Relaxed crystal structures

InCr2BS6 (P42/nnm), relaxed in r2SCAN+rVV10:
{"group": "P4_2/nnm", "origin": 2, "cell": {"a": 4.956, "c": 14.565}, "sites": [["In", "2a", 0.25, 0.75, 0.25], ["Cr", "4e", 0, 0, 0.5], ["B", "2b", 0.75, 0.25, 0.25], ["S", "4f", 0, 0, 0], ["S", "8m", 0.0403, 0.9597, 0.6643]]}

InCr2BS6 (R-3), relaxed in r2SCAN+rVV10:
{"group": "R-3", "cell": {"a": 5.989, "c": 35.219}, "sites": [["In", "6c", 0, 0, 0.3174], ["Cr", "6c", 0, 0, 0.0828], ["Cr", "6c", 0, 0, 0.4198], ["B", "6c", 0, 0, 0.7842], ["S", "18f", 0.2873, -0.057, 0.0431], ["S", "18f", 0.6734, 0.0311, 0.1212]]}

InCr2BS6 (Pnma), relaxed in r2SCAN+rVV10:
{"group": "Pbnm", "cell": {"a": 5.559, "b": 12.304, "c": 10.415}, "sites": [["Cr", "8d", 0.992, 0.6293, 0.4272], ["In", "4c", 0.958, 0.9004, 0.25], ["B", "4c", 0.4029, 0.7132, 0.25], ["S", "4c", 0.7452, 0.7073, 0.25], ["S", "4c", 0.2392, 0.5733, 0.25], ["S", "8d", 0.2618, 0.7852, 0.1003], ["S", "8d", 0.74, 0.9724, 0.0608]]}

Cr3BS6 (R-3), relaxed in r2SCAN+rVV10:
{"group": "R-3", "cell": {"a": 5.792, "c": 34.823}, "sites": [["Cr", "6c", 0, 0, 0.3295], ["Cr", "6c", 0, 0, 0.0786], ["Cr", "6c", 0, 0, 0.4158], ["B", "6c", 0, 0, 0.7824], ["S", "18f", 0.3256, -0.0177, 0.0396], ["S", "18f", 0.6751, 0.0229, 0.1201]]}

Cr3BS6 (Pnma), relaxed in r2SCAN+rVV10:
{"group": "Pbnm", "cell": {"a": 5.421, "b": 11.77, "c": 10.189}, "sites": [["Cr", "8d", 1, 0.6244, 0.4283], ["Cr", "4c", 0.9783, 0.891, 0.25], ["B", "4c", 0.4147, 0.7147, 0.25], ["S", "4c", 0.7646, 0.7144, 0.25], ["S", "4c", 0.2641, 0.5655, 0.25], ["S", "8d", 0.2588, 0.7903, 0.1012], ["S", "8d", 0.7467, 0.9659, 0.0802]]}

InCr2BS6 (P-1), relaxed in r2SCAN+rVV10:
{"group": "P-1", "cell": {"a": 7.909, "b": 7.056, "c": 7.292, "alpha": 90.26, "beta": 106.81, "gamma": 76.99}, "sites": [["B", "2i", 0.1104, 0.2191, 0.8764], ["In", "2i", 0.195, 0.6994, 0.8105], ["Cr", "2i", 0.6614, 0.0828, 0.6725], ["Cr", "2i", 0.6748, 0.5805, 0.6777], ["S", "2i", 0.3099, 0.1726, 0.0838], ["S", "2i", 0.39, 0.6529, 0.1329], ["S", "2i", 0.3364, 0.1647, 0.5434], ["S", "2i", 0.3543, 0.6688, 0.5557], ["S", "2i", -0.0016, 0.0347, 0.7511], ["S", "2i", 0.002, 0.4598, 0.7481]]}

InCr2BS6 (P21/m), relaxed in r2SCAN+rVV10:
{"group": "P2_1/m", "cell": {"a": 6.433, "b": 10.56, "c": 5.576, "beta": 86.47}, "sites": [["In", "2e", 0.7288, 0.25, 0.9035], ["Cr", "4f", 0.7676, 0.5814, 0.0219], ["B", "2e", 0.3971, 0.25, 0.3643], ["S", "2e", 0.1237, 0.25, 0.2333], ["S", "4f", 0.5308, 0.4012, 0.2253], ["S", "2e", 0.3827, 0.25, 0.7078], ["S", "4f", 0.9345, 0.434, 0.7559]]}

InCr2BS6 (Pna21), relaxed in r2SCAN+rVV10:
{"group": "Pna2_1", "cell": {"a": 12.1, "b": 5.532, "c": 10.587}, "sites": [["In", "4a", 0.621, 0.9971, 0.432], ["Cr", "4a", 0.6312, -0.001, 0.0775], ["Cr", "4a", 0.896, 0.9695, 0.2554], ["B", "4a", 0.7203, 0.4112, 0.2517], ["S", "4a", 0.7242, 0.7545, 0.2444], ["S", "4a", 0.5712, 0.2796, 0.2454], ["S", "4a", 0.7922, 0.2397, 0.113], ["S", "4a", 0.7977, 0.2675, 0.3966], ["S", "4a", 0.9744, 0.7369, 0.0993], ["S", "4a", 0.9558, 0.7698, 0.4354]]}

InCr2BS6 (P21/c), relaxed in r2SCAN+rVV10:
{"group": "P2_1/c", "cell": {"a": 10.697, "b": 5.524, "c": 11.992, "beta": 91.01}, "sites": [["In", "4e", 0.4249, 1.0124, 0.6247], ["Cr", "4e", 0.0687, -0.0041, 0.6272], ["Cr", "4e", 0.2346, 0.9706, 0.8958], ["B", "4e", 0.2325, 0.4119, 0.7194], ["S", "4e", 0.2346, 0.7556, 0.7225], ["S", "4e", 0.2295, 0.2793, 0.5693], ["S", "4e", 0.0934, 0.2489, 0.7922], ["S", "4e", 0.3744, 0.2605, 0.7987], ["S", "4e", 0.0779, 0.7335, 0.9666], ["S", "4e", 0.4118, 0.7731, 0.9667]]}

InCr2BS6 (P21/m), relaxed in r2SCAN+rVV10:
{"group": "P2_1/m", "cell": {"a": 10.811, "b": 3.693, "c": 9.994, "beta": 108.04}, "sites": [["In", "2e", 0.2305, 0.25, -0.019], ["Cr", "2e", 1.0156, 0.25, 0.344], ["Cr", "2e", 0.6395, 0.25, 0.629], ["B", "2e", 0.7006, 0.75, 0.3289], ["S", "2e", 0.6092, 0.75, 0.1509], ["S", "2e", 0.8813, 0.75, 0.4009], ["S", "2e", 0.607, 0.75, 0.4574], ["S", "2e", 0.3723, 0.25, 0.225], ["S", "2e", 0.9209, 0.25, 0.0949], ["S", "2e", 0.8639, 0.25, 0.6983]]}

InCr2BS6 (C2/m), relaxed in r2SCAN+rVV10:
{"group": "C2/m", "cell": {"a": 6.059, "b": 10.393, "c": 12.024, "beta": 97.3}, "sites": [["In", "4i", 0.2516, 0, 0.0918], ["Cr", "8j", 0.2723, 0.3323, 0.2548], ["B", "4i", 0.2982, 0, 0.3547], ["S", "4i", 0.8557, 0, 0.1277], ["S", "8j", 0.4452, 0.2014, 0.1331], ["S", "4i", 0.6028, 0, 0.3612], ["S", "8j", 0.1472, 0.1526, 0.3624]]}

InCr2BS6 (C2/m), relaxed in r2SCAN+rVV10:
{"group": "C2/m", "cell": {"a": 12.344, "b": 7.129, "c": 18.214, "beta": 109.74}, "sites": [["In", "4i", 0.0077, 0, 0.1739], ["In", "4i", 0.3384, 0, 0.1882], ["Cr", "4e", 0.25, 0.25, 0], ["Cr", "4i", 0.0793, 0, 0.6551], ["Cr", "8j", 0.1751, 0.254, 0.3464], ["B", "4i", 0.1814, 0, 0.5321], ["B", "4i", 0.3044, 0, 0.8408], ["S", "4i", 0.1113, 0, 0.9604], ["S", "4i", 0.1252, 0, 0.4179], ["S", "4i", 0.2101, 0, 0.2716], ["S", "4i", 0.2841, 0, 0.7339], ["S", "4i", 0.3471, 0, 0.5726], ["S", "4i", 0.3797, 0, 0.0651], ["S", "8j", 0.0275, 0.2402, 0.733], ["S", "8j", 0.1295, 0.2175, 0.5732], ["S", "8j", 0.1836, 0.2767, 0.1119]]}
